Relaxed structures from a DFT study of N2H4 adsorbed on Ru(0001), with a quarter layer of O in hcp hollows (2×2)

They can include metastable forms and reference structures, such as a clean host or a free molecule. Learned potentials proposed many of the starting structures, and made any amorphous part.

A slab (H4N2O4Ru64), relaxed in r2SCAN+rVV10 with the first 32 atoms held:
74
Lattice="10.788 0 0 -5.394 9.3427 0 0 0 24" pbc="T T F"
Ru 0 1.557 5
Ru 2.697 1.557 5
Ru 5.394 1.557 5
Ru 8.091 1.557 5
Ru -1.349 3.893 5
Ru 1.349 3.893 5
Ru 4.045 3.893 5
Ru 6.743 3.893 5
Ru -2.697 6.229 5
Ru 0 6.229 5
Ru 2.697 6.229 5
Ru 5.394 6.229 5
Ru -4.045 8.564 5
Ru -1.349 8.564 5
Ru 1.349 8.564 5
Ru 4.045 8.564 5
Ru 1.349 0.779 7.126
Ru 4.045 0.779 7.126
Ru 6.743 0.779 7.126
Ru 9.44 0.779 7.126
Ru 0 3.114 7.126
Ru 2.697 3.114 7.126
Ru 5.394 3.114 7.126
Ru 8.091 3.114 7.126
Ru -1.349 5.45 7.126
Ru 1.349 5.45 7.126
Ru 4.045 5.45 7.126
Ru 6.743 5.45 7.126
Ru -2.697 7.786 7.126
Ru 0 7.786 7.126
Ru 2.697 7.786 7.126
Ru 5.394 7.786 7.126
Ru 0.008 1.552 9.213
Ru 5.4 1.552 9.213
Ru -2.691 6.226 9.213
Ru 2.705 6.225 9.213
Ru 2.7 1.526 9.273
Ru 8.093 1.533 9.272
Ru -1.327 3.9 9.267
Ru 1.328 3.909 9.265
Ru 4.074 3.903 9.271
Ru 6.722 3.902 9.269
Ru 0.008 6.202 9.269
Ru 5.399 6.2 9.274
Ru -4.018 8.575 9.274
Ru -1.375 8.577 9.27
Ru 1.377 8.575 9.273
Ru 4.022 8.578 9.271
Ru 2.698 3.112 11.265
Ru 8.1 3.119 11.328
Ru 0.018 3.203 11.341
Ru -1.254 5.415 11.345
Ru -0.001 7.788 11.265
Ru 5.396 7.787 11.269
Ru 1.427 0.731 11.37
Ru 3.962 0.73 11.363
Ru 6.818 0.722 11.356
Ru 9.367 0.727 11.354
Ru 5.383 3.197 11.353
Ru 1.275 5.407 11.36
Ru 4.131 5.401 11.363
Ru 6.663 5.411 11.354
Ru -2.699 7.867 11.369
Ru 2.698 7.874 11.363
O 5.386 1.546 12.498
O -0.011 1.571 12.509
O -2.685 6.201 12.51
O 2.705 6.224 12.492
N 8.296 3.23 13.498
H -1.574 2.855 13.735
H 8.326 4.218 13.75
H 6.443 2.939 14.143
H 7.359 1.622 14.18
N 7.366 2.612 14.423

A slab (H4N2O4Ru64), relaxed in r2SCAN+rVV10 with the first 32 atoms held:
74
Lattice="10.788 0 0 -5.394 9.3427 0 0 0 24" pbc="T T F"
Ru 0 1.557 5
Ru 2.697 1.557 5
Ru 5.394 1.557 5
Ru 8.091 1.557 5
Ru -1.349 3.893 5
Ru 1.349 3.893 5
Ru 4.045 3.893 5
Ru 6.743 3.893 5
Ru -2.697 6.229 5
Ru 0 6.229 5
Ru 2.697 6.229 5
Ru 5.394 6.229 5
Ru -4.045 8.564 5
Ru -1.349 8.564 5
Ru 1.349 8.564 5
Ru 4.045 8.564 5
Ru 1.349 0.779 7.126
Ru 4.045 0.779 7.126
Ru 6.743 0.779 7.126
Ru 9.44 0.779 7.126
Ru 0 3.114 7.126
Ru 2.697 3.114 7.126
Ru 5.394 3.114 7.126
Ru 8.091 3.114 7.126
Ru -1.349 5.45 7.126
Ru 1.349 5.45 7.126
Ru 4.045 5.45 7.126
Ru 6.743 5.45 7.126
Ru -2.697 7.786 7.126
Ru 0 7.786 7.126
Ru 2.697 7.786 7.126
Ru 5.394 7.786 7.126
Ru 5.394 1.548 9.23
Ru 0.007 1.554 9.213
Ru -2.693 6.232 9.218
Ru 2.704 6.226 9.215
Ru -4.01 8.563 9.246
Ru 2.712 1.53 9.253
Ru 8.106 1.528 9.264
Ru -1.318 3.905 9.268
Ru 1.329 3.912 9.266
Ru 4.073 3.901 9.268
Ru 6.725 3.912 9.26
Ru 0.006 6.205 9.276
Ru 5.397 6.195 9.266
Ru -1.361 8.583 9.275
Ru 1.376 8.571 9.272
Ru 4.02 8.579 9.259
Ru 1.372 0.711 11.296
Ru 2.689 3.102 11.297
Ru 8.093 3.115 11.259
Ru 5.426 3.22 11.342
Ru -0.002 7.797 11.276
Ru 5.391 7.785 11.251
Ru -2.714 7.869 11.347
Ru 6.857 0.728 11.353
Ru 9.374 0.738 11.371
Ru -0.009 3.211 11.352
Ru -1.265 5.41 11.363
Ru 1.267 5.418 11.363
Ru 4.127 5.407 11.359
Ru 6.667 5.416 11.364
Ru 2.702 7.872 11.365
Ru 3.946 0.756 11.502
O 0.032 1.577 12.539
O 5.543 1.613 12.507
O -2.685 6.234 12.501
O 2.701 6.222 12.508
N 2.605 2.608 13.428
N 3.269 1.309 13.556
H 1.613 2.48 13.639
H 4.172 1.443 14.011
H 2.685 0.67 14.09
H 3.011 3.279 14.076

A slab (H4N2O4Ru64), relaxed in r2SCAN+rVV10 with the first 32 atoms held:
74
Lattice="10.788 0 0 -5.394 9.3427 0 0 0 24" pbc="T T F"
Ru 0 1.557 5
Ru 2.697 1.557 5
Ru 5.394 1.557 5
Ru 8.091 1.557 5
Ru -1.349 3.893 5
Ru 1.349 3.893 5
Ru 4.045 3.893 5
Ru 6.743 3.893 5
Ru -2.697 6.229 5
Ru 0 6.229 5
Ru 2.697 6.229 5
Ru 5.394 6.229 5
Ru -4.045 8.564 5
Ru -1.349 8.564 5
Ru 1.349 8.564 5
Ru 4.045 8.564 5
Ru 1.349 0.779 7.126
Ru 4.045 0.779 7.126
Ru 6.743 0.779 7.126
Ru 9.44 0.779 7.126
Ru 0 3.114 7.126
Ru 2.697 3.114 7.126
Ru 5.394 3.114 7.126
Ru 8.091 3.114 7.126
Ru -1.349 5.45 7.126
Ru 1.349 5.45 7.126
Ru 4.045 5.45 7.126
Ru 6.743 5.45 7.126
Ru -2.697 7.786 7.126
Ru 0 7.786 7.126
Ru 2.697 7.786 7.126
Ru 5.394 7.786 7.126
Ru 0.006 1.552 9.214
Ru 5.403 1.552 9.214
Ru -2.691 6.225 9.213
Ru 2.705 6.226 9.212
Ru 2.704 1.533 9.271
Ru 8.098 1.526 9.273
Ru -1.323 3.904 9.271
Ru 1.33 3.903 9.265
Ru 4.07 3.9 9.27
Ru 6.718 3.907 9.269
Ru 0.001 6.202 9.268
Ru 5.399 6.2 9.273
Ru -4.019 8.573 9.273
Ru -1.373 8.578 9.267
Ru 1.379 8.574 9.272
Ru 4.021 8.578 9.271
Ru 2.692 3.122 11.326
Ru 8.089 3.112 11.267
Ru -0.013 3.201 11.348
Ru 1.265 5.421 11.341
Ru 0.001 7.789 11.265
Ru 5.393 7.787 11.268
Ru 1.43 0.722 11.354
Ru 3.977 0.724 11.352
Ru 6.834 0.725 11.365
Ru 9.369 0.736 11.37
Ru 5.406 3.199 11.354
Ru -1.265 5.402 11.361
Ru 4.134 5.409 11.355
Ru 6.666 5.407 11.363
Ru -2.698 7.872 11.361
Ru 2.699 7.867 11.37
O 5.405 1.541 12.501
O 0.025 1.565 12.51
O -2.69 6.224 12.492
O 2.699 6.202 12.509
N 2.533 3.236 13.501
H 2.16 4.158 13.721
H 1.815 2.574 13.795
H 4.125 2.197 14.085
H 4.314 3.792 14.163
N 3.658 3.047 14.397

A slab (H4N2O4Ru64), relaxed in rev-vdW-DF2 with the first 32 atoms held:
74
Lattice="10.8452 0 0 -5.4226 9.3922 0 0 0 24.1272" pbc="T T F"
Ru 0 1.565 5.027
Ru 2.711 1.565 5.027
Ru 5.423 1.565 5.027
Ru 8.134 1.565 5.027
Ru -1.356 3.914 5.027
Ru 1.356 3.914 5.027
Ru 4.066 3.914 5.027
Ru 6.779 3.914 5.027
Ru -2.711 6.262 5.027
Ru 0 6.262 5.027
Ru 2.711 6.262 5.027
Ru 5.423 6.262 5.027
Ru -4.066 8.609 5.027
Ru -1.356 8.609 5.027
Ru 1.356 8.609 5.027
Ru 4.066 8.609 5.027
Ru 1.356 0.783 7.164
Ru 4.066 0.783 7.164
Ru 6.779 0.783 7.164
Ru 9.49 0.783 7.164
Ru 0 3.131 7.164
Ru 2.711 3.131 7.164
Ru 5.423 3.131 7.164
Ru 8.134 3.131 7.164
Ru -1.356 5.479 7.164
Ru 1.356 5.479 7.164
Ru 4.066 5.479 7.164
Ru 6.779 5.479 7.164
Ru -2.711 7.827 7.164
Ru 0 7.827 7.164
Ru 2.711 7.827 7.164
Ru 5.423 7.827 7.164
Ru 2.717 1.544 9.318
Ru 8.14 1.537 9.32
Ru 0.006 1.561 9.265
Ru 5.431 1.56 9.265
Ru -1.332 3.924 9.318
Ru 1.338 3.923 9.313
Ru 4.089 3.92 9.316
Ru 6.755 3.926 9.316
Ru 0.001 6.236 9.315
Ru 5.427 6.235 9.319
Ru -2.705 6.258 9.264
Ru 2.719 6.259 9.263
Ru -4.042 8.618 9.319
Ru -1.378 8.623 9.314
Ru 1.384 8.619 9.319
Ru 4.044 8.623 9.318
Ru 8.132 3.128 11.329
Ru 0.001 7.83 11.327
Ru 5.421 7.828 11.33
Ru 1.434 0.726 11.412
Ru 3.999 0.729 11.411
Ru 6.867 0.731 11.426
Ru 9.421 0.743 11.43
Ru 2.707 3.137 11.39
Ru -0.014 3.214 11.408
Ru 5.435 3.214 11.411
Ru -1.274 5.431 11.42
Ru 4.154 5.44 11.413
Ru 6.703 5.438 11.421
Ru 1.274 5.452 11.401
Ru -2.713 7.911 11.42
Ru 2.712 7.906 11.429
O 0.026 1.572 12.578
O 5.429 1.55 12.569
O 2.713 6.236 12.577
O -2.705 6.257 12.56
N 2.556 3.24 13.576
H 2.114 4.142 13.798
H 1.881 2.522 13.875
H 4.225 2.301 14.164
H 4.31 3.924 14.228
N 3.7 3.131 14.468

A slab (H4N2O4Ru64), relaxed in vdW-DF2 with the first 32 atoms held:
74
Lattice="11.1785 0 0 -5.5893 9.6809 0 0 0 24.8688" pbc="T T F"
Ru 0 1.613 5.181
Ru 2.795 1.613 5.181
Ru 5.589 1.613 5.181
Ru 8.384 1.613 5.181
Ru -1.398 4.034 5.181
Ru 1.398 4.034 5.181
Ru 4.191 4.034 5.181
Ru 6.987 4.034 5.181
Ru -2.795 6.455 5.181
Ru 0 6.455 5.181
Ru 2.795 6.455 5.181
Ru 5.589 6.455 5.181
Ru -4.191 8.874 5.181
Ru -1.398 8.874 5.181
Ru 1.398 8.874 5.181
Ru 4.191 8.874 5.181
Ru 1.398 0.807 7.384
Ru 4.191 0.807 7.384
Ru 6.987 0.807 7.384
Ru 9.782 0.807 7.384
Ru 0 3.227 7.384
Ru 2.795 3.227 7.384
Ru 5.589 3.227 7.384
Ru 8.384 3.227 7.384
Ru -1.398 5.647 7.384
Ru 1.398 5.647 7.384
Ru 4.191 5.647 7.384
Ru 6.987 5.647 7.384
Ru -2.795 8.068 7.384
Ru 0 8.068 7.384
Ru 2.795 8.068 7.384
Ru 5.589 8.068 7.384
Ru 0.005 1.609 9.541
Ru 5.597 1.609 9.541
Ru -2.789 6.451 9.54
Ru 2.801 6.452 9.54
Ru 2.8 1.589 9.611
Ru 8.39 1.578 9.611
Ru -1.369 4.047 9.606
Ru 1.377 4.045 9.604
Ru 4.216 4.043 9.608
Ru 6.959 4.05 9.603
Ru 0.001 6.423 9.604
Ru 5.593 6.422 9.608
Ru -4.162 8.886 9.608
Ru -1.425 8.891 9.602
Ru 1.431 8.887 9.61
Ru 4.163 8.891 9.607
Ru 2.793 3.232 11.741
Ru 8.382 3.224 11.668
Ru 0.001 8.071 11.666
Ru 5.587 8.069 11.669
Ru 1.49 0.739 11.767
Ru 4.11 0.743 11.764
Ru 7.088 0.747 11.784
Ru 9.697 0.758 11.786
Ru -0.016 3.328 11.762
Ru 5.605 3.328 11.763
Ru -1.303 5.592 11.775
Ru 1.3 5.613 11.755
Ru 4.296 5.601 11.768
Ru 6.9 5.599 11.775
Ru -2.796 8.166 11.775
Ru 2.795 8.165 11.786
O 0.027 1.621 12.917
O 5.59 1.603 12.912
O -2.788 6.449 12.904
O 2.797 6.427 12.917
N 2.647 3.32 14.02
H 1.956 2.627 14.317
H 2.244 4.228 14.261
H 4.333 2.357 14.587
H 4.399 3.964 14.772
N 3.801 3.154 14.946

A slab (H4N2O4Ru64), relaxed in RPBE with the first 32 atoms held:
74
Lattice="10.939 0 0 -5.4695 9.4735 0 0 0 24.336" pbc="T T F"
Ru 0 1.579 5.07
Ru 2.735 1.579 5.07
Ru 5.47 1.579 5.07
Ru 8.204 1.579 5.07
Ru -1.368 3.947 5.07
Ru 1.368 3.947 5.07
Ru 4.102 3.947 5.07
Ru 6.837 3.947 5.07
Ru -2.735 6.316 5.07
Ru 0 6.316 5.07
Ru 2.735 6.316 5.07
Ru 5.469 6.316 5.07
Ru -4.102 8.684 5.07
Ru -1.368 8.684 5.07
Ru 1.368 8.684 5.07
Ru 4.102 8.684 5.07
Ru 1.368 0.79 7.226
Ru 4.102 0.79 7.226
Ru 6.837 0.79 7.226
Ru 9.572 0.79 7.226
Ru 0 3.158 7.226
Ru 2.735 3.158 7.226
Ru 5.469 3.158 7.226
Ru 8.204 3.158 7.226
Ru -1.368 5.526 7.226
Ru 1.368 5.526 7.226
Ru 4.102 5.526 7.226
Ru 6.837 5.526 7.226
Ru -2.735 7.895 7.226
Ru 0 7.895 7.226
Ru 2.735 7.895 7.226
Ru 5.47 7.895 7.226
Ru 0.006 1.575 9.34
Ru 5.477 1.574 9.339
Ru -2.729 6.312 9.339
Ru 2.742 6.313 9.338
Ru 8.21 1.547 9.401
Ru 2.74 1.558 9.407
Ru -1.341 3.959 9.4
Ru 1.351 3.956 9.401
Ru 4.124 3.954 9.405
Ru 6.811 3.962 9.398
Ru 0.001 6.287 9.398
Ru 5.473 6.287 9.402
Ru -4.075 8.694 9.401
Ru -1.393 8.699 9.397
Ru 1.398 8.695 9.4
Ru 4.077 8.699 9.399
Ru 8.203 3.156 11.419
Ru 0.001 7.897 11.417
Ru 5.468 7.896 11.42
Ru 1.446 0.731 11.51
Ru 4.033 0.735 11.509
Ru 6.926 0.737 11.52
Ru 9.499 0.747 11.523
Ru -0.015 3.243 11.506
Ru 2.733 3.162 11.502
Ru 5.482 3.242 11.51
Ru -1.285 5.478 11.517
Ru 1.285 5.499 11.5
Ru 4.191 5.488 11.513
Ru 6.761 5.484 11.518
Ru -2.737 7.98 11.517
Ru 2.735 7.979 11.523
O 0.017 1.581 12.682
O 5.481 1.563 12.674
O -2.728 6.311 12.669
O 2.737 6.301 12.681
N 2.561 3.252 13.75
H 1.839 2.578 14.022
H 2.164 4.172 13.967
H 4.151 2.223 14.406
H 4.32 3.827 14.503
N 3.658 3.07 14.709
